Relaxed structures from a DFT study of Si on Ga's site at the antiphase boundary on (110) in GaAs (F-43m); after sliding sideways from the ideal structure

They can include metastable forms, forms that only their symmetry keeps from distorting, and reference structures, such as a clean host or a free molecule. Many lattices were held, and may come from another functional. Learned potentials proposed many of the starting structures, and made any amorphous part.

A periodic cell with the fault and a point defect at one site (108 As, 107 Ga and 1 Si atoms, charge +1), relaxed in r2SCAN:
216
Lattice="0 11.3437 0 -12.0318 0 0 0 0 36.1827" pbc="T T T"
As -8.021 4.41 0.949
As -4.011 4.411 0.949
As -8.022 10.082 0.95
As -4.01 10.082 0.95
As 0 10.083 0.949
Ga -10.027 2.995 0.96
Ga -6.016 2.994 0.961
Ga -2.005 2.995 0.96
As 0 4.412 0.951
Ga -10.027 8.666 0.96
Ga -6.016 8.667 0.961
Ga -2.005 8.666 0.96
Ga -8.022 0.157 2.946
Ga -4.01 0.157 2.946
Ga 0 0.157 2.945
Ga -8.021 5.829 2.945
Ga -4.011 5.83 2.945
Ga 0 5.83 2.95
As -10.027 1.574 2.975
As -6.016 1.572 2.975
As -2.005 1.574 2.975
As -10.027 7.246 2.976
As -6.016 7.246 2.975
As -2.005 7.246 2.976
As -8.021 4.424 4.949
As -4.011 4.424 4.949
Ga -10.027 3.016 4.971
Ga -6.016 3.014 4.971
Ga -2.005 3.016 4.971
As 0 4.426 4.957
Ga -10.027 8.686 4.973
Ga -6.016 8.687 4.972
Ga -2.005 8.686 4.973
As -8.022 10.096 4.951
As -4.01 10.096 4.951
As 0 10.096 4.95
As -10.027 1.495 6.942
As -6.016 1.491 6.942
As -2.005 1.495 6.942
As -10.026 7.163 6.945
As -6.016 7.164 6.943
As -2.006 7.163 6.945
Ga -8.023 0.039 7.044
Ga -4.009 0.039 7.044
Ga 0 0.039 7.042
Ga -8.02 5.708 7.042
Ga -4.012 5.708 7.042
Ga 0 5.71 7.054
Ga -8.018 4.207 8.934
Ga -4.014 4.207 8.934
Ga -8.022 9.879 8.935
Ga -4.01 9.879 8.934
Ga 0 9.878 8.93
As -6.016 2.746 9.048
As -10.025 2.753 9.046
As -2.007 2.754 9.046
Ga 0 4.209 8.95
As -10.027 8.424 9.047
As -6.016 8.427 9.044
As -2.005 8.424 9.047
Ga -10.027 1.225 10.998
Ga -6.016 1.224 11.009
Ga -2.005 1.225 10.998
As -8.018 5.5 11.034
As -4.014 5.5 11.034
Ga -10.024 6.906 11.01
Ga -6.016 6.917 11.011
Ga -2.009 6.906 11.01
As -8.025 11.158 11.041
As -4.007 11.158 11.041
As 0 11.16 11.035
As 0 5.499 11.059
As -10.019 2.676 13.002
As -6.016 2.675 13.008
As -2.013 2.676 13.002
Ga -8.015 4.098 13.028
Ga -4.017 4.098 13.027
Ga 0 4.065 13.036
As -10.035 8.333 13.028
As -1.998 8.333 13.027
As -6.016 8.364 13.02
Ga 0 9.759 13.034
Ga -8.032 9.771 13.052
Ga -4 9.771 13.052
Ga -10.048 1.267 15.005
Ga -6.016 1.271 15.022
Ga -1.984 1.268 15.005
As -8.011 5.516 15.032
As -4.021 5.516 15.032
Ga -6.016 6.952 15.027
As 0 11.178 15.038
As -0.001 5.477 15.088
Ga -10.007 6.931 15.051
Ga -2.026 6.932 15.051
As -8.03 11.207 15.051
As -4.002 11.207 15.051
As -10.072 2.717 17.042
As -6.016 2.679 17.042
As -1.961 2.717 17.042
Ga -8.011 4.135 17.042
Ga -4.022 4.135 17.042
Si -0.001 4.101 17.043
As -10.024 8.361 17.042
As -6.016 8.363 17.042
As -2.009 8.361 17.043
Ga -8.019 9.786 17.043
Ga -4.014 9.785 17.043
Ga 0 9.773 17.043
As -0.001 5.478 18.995
Ga -10.006 6.932 19.034
Ga -2.026 6.932 19.035
As -8.03 11.208 19.033
As -4.002 11.209 19.033
As 0 11.179 19.046
Ga -10.048 1.269 19.079
Ga -6.016 1.273 19.063
Ga -1.984 1.269 19.079
As -8.011 5.517 19.052
As -4.022 5.517 19.052
Ga -6.016 6.954 19.058
Ga 0 4.067 21.048
Ga -8.033 9.773 21.033
Ga -3.999 9.773 21.033
Ga 0 9.76 21.05
As -10.019 2.678 21.082
As -6.016 2.677 21.077
As -2.013 2.678 21.082
Ga -8.015 4.099 21.056
Ga -4.017 4.1 21.057
As -10.034 8.334 21.057
As -1.998 8.335 21.057
As -6.016 8.366 21.064
As 0 5.502 23.024
As -8.025 11.16 23.043
As -4.007 11.16 23.043
As 0 11.162 23.047
Ga -10.027 1.227 23.085
Ga -6.016 1.225 23.075
Ga -2.006 1.227 23.085
As -8.018 5.501 23.05
As -4.014 5.501 23.05
Ga -10.023 6.908 23.074
Ga -6.016 6.919 23.072
Ga -2.009 6.908 23.074
As -6.016 2.748 25.036
As -10.025 2.756 25.037
As -2.007 2.756 25.037
As -10.027 8.426 25.037
As -6.016 8.429 25.04
As -2.005 8.426 25.037
Ga 0 4.211 25.133
Ga -8.022 9.881 25.15
Ga -4.01 9.881 25.15
Ga -8.017 4.209 25.15
Ga -4.015 4.209 25.15
Ga 0 9.88 25.152
Ga -8.022 0.041 27.039
Ga -4.01 0.041 27.039
Ga 0 0.042 27.04
Ga -8.02 5.711 27.041
Ga -4.012 5.711 27.041
Ga 0 5.712 27.03
As -10.027 1.496 27.141
As -6.016 1.493 27.142
As -2.005 1.496 27.141
As -10.026 7.165 27.139
As -6.016 7.166 27.141
As -2.006 7.165 27.139
Ga -10.027 3.018 29.112
Ga -6.016 3.016 29.113
Ga -2.005 3.017 29.112
As -8.021 4.426 29.134
As -4.011 4.426 29.134
As 0 4.427 29.126
Ga -10.026 8.688 29.111
Ga -6.016 8.689 29.112
Ga -2.005 8.688 29.111
As -8.022 10.098 29.132
As -4.01 10.098 29.132
As 0 10.098 29.132
Ga -8.022 0.158 31.137
Ga -4.01 0.158 31.137
Ga 0 0.159 31.137
As -10.027 1.575 31.108
As -6.016 1.574 31.109
As -2.005 1.575 31.108
Ga -8.021 5.831 31.138
Ga -4.011 5.831 31.138
Ga 0 5.831 31.133
As -10.026 7.247 31.108
As -6.016 7.247 31.109
As -2.005 7.247 31.108
Ga -10.027 2.996 33.122
Ga -6.016 2.994 33.123
Ga -2.005 2.996 33.122
As -8.021 4.411 33.134
As -4.011 4.411 33.134
As 0 4.413 33.131
Ga -10.027 8.668 33.122
Ga -6.016 8.667 33.123
Ga -2.005 8.668 33.122
As -8.021 10.083 33.134
As -4.01 10.083 33.134
As 0 10.084 33.133
Ga -8.022 0.159 35.133
Ga -4.01 0.159 35.133
Ga 0 0.16 35.132
As -10.027 1.577 35.133
As -6.016 1.575 35.133
As -2.005 1.577 35.133
Ga -8.021 5.831 35.133
Ga -4.011 5.831 35.133
Ga 0 5.831 35.132
As -10.027 7.248 35.133
As -6.016 7.248 35.133
As -2.005 7.248 35.133
